Relaxed surfaces of NiV2O6 (C2/c)

Miller indices refer to the conventional cell with roughly a = 9.9 Å, b = 8.9 Å, c = 5.7 Å, beta = 111.0°. A slab's termination, or an adsorbate's site, needn't be the most stable one. Unless it was free, the lattice is the bulk crystal's, which may come from another functional.

A (110) slab (4 Ni, 24 O and 8 V atoms, net moment 8 μB), relaxed in r2SCAN:
36
Lattice="5.7237 0 0 1.7657 6.3808 0 0 0 28.87" pbc="T T F"
O 2.912 5.537 7.396
O 4.747 3.885 8.697
V 3.175 4.753 8.736
O 1.833 3.577 8.986
V 6.047 3.578 9.83
O 3.079 5.861 10.062
O 5.866 2.121 10.609
Ni 5.365 0.248 10.876
O 6.041 4.934 10.883
O 3.508 0.969 11.431
Ni 4.236 5.593 11.725
O 3.597 3.723 11.769
V 3.508 2.269 12.522
O 2.445 6.353 12.562
O 2.028 2.216 13.471
O 4.882 2.086 13.619
O 4.96 5.612 13.596
V 0.648 1.164 13.768
V 5.076 4.967 15.101
O 0.764 0.52 15.274
O 6.566 4.045 15.251
O 3.696 3.916 15.399
V 2.216 3.863 16.348
O 5.045 6.16 16.308
Ni 1.487 0.538 17.145
O 2.127 2.409 17.101
O 2.216 5.163 17.438
O 5.406 1.198 17.987
Ni 6.082 5.883 17.994
O 5.581 4.011 18.261
O 2.645 0.271 18.808
V 5.4 2.554 19.04
O 3.891 2.554 19.884
V 2.548 1.378 20.134
O 0.976 2.247 20.173
O 2.812 0.595 21.474

A (110) slab with OH added as an adsorbate (1 H, 4 Ni, 25 O and 8 V atoms, net moment 9 μB), relaxed in r2SCAN with the first 30 atoms held:
38
Lattice="5.7237 0 0 1.7657 6.3808 0 0 0 28.87" pbc="T T F"
O 2.912 5.537 6.146
O 4.747 3.885 7.447
V 3.175 4.753 7.486
O 1.833 3.577 7.736
V 6.047 3.578 8.58
O 3.079 5.861 8.812
O 5.866 2.121 9.359
Ni 5.365 0.248 9.626
O 6.041 4.934 9.633
O 3.508 0.969 10.181
O 3.597 3.723 10.519
Ni 4.236 5.593 10.475
V 3.508 2.269 11.272
O 2.445 6.353 11.312
O 2.028 2.216 12.221
O 4.96 5.612 12.346
O 4.882 2.086 12.369
V 0.648 1.164 12.518
V 5.076 4.967 13.851
O 0.764 0.52 14.024
O 6.566 4.045 14.001
O 3.696 3.916 14.149
V 2.216 3.863 15.098
O 5.045 6.16 15.058
Ni 1.487 0.538 15.895
O 2.127 2.409 15.851
O 2.216 5.163 16.188
O 5.406 1.198 16.737
Ni 6.082 5.883 16.744
O 5.581 4.011 17.011
O 2.545 0.276 17.522
V 5.381 2.546 17.776
O 6.66 5.915 18.538
O 3.864 2.556 18.621
V 2.516 1.382 18.851
O 0.977 2.299 18.915
H 6.192 5.282 19.111
O 2.764 0.567 20.185

A (110) slab with OH added as an adsorbate (1 H, 4 Ni, 25 O and 8 V atoms, net moment 9 μB), relaxed in r2SCAN with the first 30 atoms held:
38
Lattice="5.7237 0 0 1.7657 6.3808 0 0 0 28.87" pbc="T T F"
O 2.912 5.537 6.146
O 4.747 3.885 7.447
V 3.175 4.753 7.486
O 1.833 3.577 7.736
V 6.047 3.578 8.58
O 3.079 5.861 8.812
O 5.866 2.121 9.359
Ni 5.365 0.248 9.626
O 6.041 4.934 9.633
O 3.508 0.969 10.181
O 3.597 3.723 10.519
Ni 4.236 5.593 10.475
V 3.508 2.269 11.272
O 2.445 6.353 11.312
O 2.028 2.216 12.221
O 4.96 5.612 12.346
O 4.882 2.086 12.369
V 0.648 1.164 12.518
V 5.076 4.967 13.851
O 0.764 0.52 14.024
O 6.566 4.045 14.001
O 3.696 3.916 14.149
V 2.216 3.863 15.098
O 5.045 6.16 15.058
Ni 1.487 0.538 15.895
O 2.127 2.409 15.851
O 2.216 5.163 16.188
O 5.406 1.198 16.737
Ni 6.082 5.883 16.744
O 5.581 4.011 17.011
O 2.588 0.192 17.492
V 5.386 2.524 17.871
O 3.974 2.603 18.622
O 1.854 5.765 18.815
V 1.579 0.417 18.933
O 0.969 2.097 19.023
H 1.742 5.041 19.444
O 2.399 0.026 20.211

A (110) slab with OH added as an adsorbate (1 H, 4 Ni, 25 O and 8 V atoms, net moment 9 μB), relaxed in r2SCAN with the first 30 atoms held:
38
Lattice="5.7237 0 0 1.7657 6.3808 0 0 0 28.87" pbc="T T F"
O 2.912 5.537 6.146
O 4.747 3.885 7.447
V 3.175 4.753 7.486
O 1.833 3.577 7.736
V 6.047 3.578 8.58
O 3.079 5.861 8.812
O 5.866 2.121 9.359
Ni 5.365 0.248 9.626
O 6.041 4.934 9.633
O 3.508 0.969 10.181
O 3.597 3.723 10.519
Ni 4.236 5.593 10.475
V 3.508 2.269 11.272
O 2.445 6.353 11.312
O 2.028 2.216 12.221
O 4.96 5.612 12.346
O 4.882 2.086 12.369
V 0.648 1.164 12.518
V 5.076 4.967 13.851
O 0.764 0.52 14.024
O 6.566 4.045 14.001
O 3.696 3.916 14.149
V 2.216 3.863 15.098
O 5.045 6.16 15.058
Ni 1.487 0.538 15.895
O 2.127 2.409 15.851
O 2.216 5.163 16.188
O 5.406 1.198 16.737
Ni 6.082 5.883 16.744
O 5.581 4.011 17.011
O 2.738 0.426 17.436
V 5.44 2.533 17.798
O 3.998 2.41 18.687
O 1.04 2.201 18.891
V 2.567 1.425 19.377
O 4.256 6.282 19.812
O 2.814 2.168 20.969
H 3.025 3.112 20.95

A (110) slab with OH added as an adsorbate (1 H, 4 Ni, 25 O and 8 V atoms, net moment 9 μB), relaxed in r2SCAN with the first 30 atoms held:
38
Lattice="5.7237 0 0 1.7657 6.3808 0 0 0 28.87" pbc="T T F"
O 2.912 5.537 6.146
O 4.747 3.885 7.447
V 3.175 4.753 7.486
O 1.833 3.577 7.736
V 6.047 3.578 8.58
O 3.079 5.861 8.812
O 5.866 2.121 9.359
Ni 5.365 0.248 9.626
O 6.041 4.934 9.633
O 3.508 0.969 10.181
O 3.597 3.723 10.519
Ni 4.236 5.593 10.475
V 3.508 2.269 11.272
O 2.445 6.353 11.312
O 2.028 2.216 12.221
O 4.96 5.612 12.346
O 4.882 2.086 12.369
V 0.648 1.164 12.518
V 5.076 4.967 13.851
O 0.764 0.52 14.024
O 6.566 4.045 14.001
O 3.696 3.916 14.149
V 2.216 3.863 15.098
O 5.045 6.16 15.058
Ni 1.487 0.538 15.895
O 2.127 2.409 15.851
O 2.216 5.163 16.188
O 5.406 1.198 16.737
Ni 6.082 5.883 16.744
O 5.581 4.011 17.011
O 2.694 0.312 17.532
V 5.398 2.579 17.898
O 3.854 2.585 18.555
H 1.733 3.94 18.722
O 0.448 1 18.793
V 2.311 1.387 18.844
O 1.278 3.113 18.925
O 2.737 0.743 20.209

A (110) slab (4 Ni, 24 O and 8 V atoms, net moment 8 μB), relaxed in HSE06+D4 with the first 30 atoms held:
36
Lattice="5.7237 0 0 1.7657 6.3808 0 0 0 28.87" pbc="T T F"
O 2.912 5.537 6.146
O 4.747 3.885 7.447
V 3.175 4.753 7.486
O 1.833 3.577 7.736
V 6.047 3.578 8.58
O 3.079 5.861 8.812
O 5.866 2.121 9.359
Ni 5.365 0.248 9.626
O 6.041 4.934 9.633
O 3.508 0.969 10.181
O 3.597 3.723 10.519
Ni 4.236 5.593 10.475
V 3.508 2.269 11.272
O 2.445 6.353 11.312
O 2.028 2.216 12.221
O 4.96 5.612 12.346
O 4.882 2.086 12.369
V 0.648 1.164 12.518
V 5.076 4.967 13.851
O 0.764 0.52 14.024
O 6.566 4.045 14.001
O 3.696 3.916 14.149
V 2.216 3.863 15.098
O 5.045 6.16 15.058
Ni 1.487 0.538 15.895
O 2.127 2.409 15.851
O 2.216 5.163 16.188
O 5.406 1.198 16.737
Ni 6.082 5.883 16.744
O 5.581 4.011 17.011
O 2.645 0.284 17.579
V 5.404 2.557 17.764
O 3.911 2.552 18.608
V 2.552 1.403 18.866
O 0.983 2.265 18.876
O 2.793 0.645 20.205

A (110) slab with OH added as an adsorbate (1 H, 4 Ni, 25 O and 8 V atoms, net moment 7 μB), relaxed in HSE06+D4 with the first 30 atoms held:
38
Lattice="5.7237 0 0 1.7657 6.3808 0 0 0 28.87" pbc="T T F"
O 2.912 5.537 6.146
O 4.747 3.885 7.447
V 3.175 4.753 7.486
O 1.833 3.577 7.736
V 6.047 3.578 8.58
O 3.079 5.861 8.812
O 5.866 2.121 9.359
Ni 5.365 0.248 9.626
O 6.041 4.934 9.633
O 3.508 0.969 10.181
O 3.597 3.723 10.519
Ni 4.236 5.593 10.475
V 3.508 2.269 11.272
O 2.445 6.353 11.312
O 2.028 2.216 12.221
O 4.96 5.612 12.346
O 4.882 2.086 12.369
V 0.648 1.164 12.518
V 5.076 4.967 13.851
O 0.764 0.52 14.024
O 6.566 4.045 14.001
O 3.696 3.916 14.149
V 2.216 3.863 15.098
O 5.045 6.16 15.058
Ni 1.487 0.538 15.895
O 2.127 2.409 15.851
O 2.216 5.163 16.188
O 5.406 1.198 16.737
Ni 6.082 5.883 16.744
O 5.581 4.011 17.011
O 2.639 0.29 17.537
V 5.405 2.55 17.759
O 6.715 5.817 18.518
O 3.914 2.554 18.616
V 2.552 1.405 18.843
O 1.01 2.297 18.855
H 6.014 5.48 19.097
O 2.742 0.637 20.188
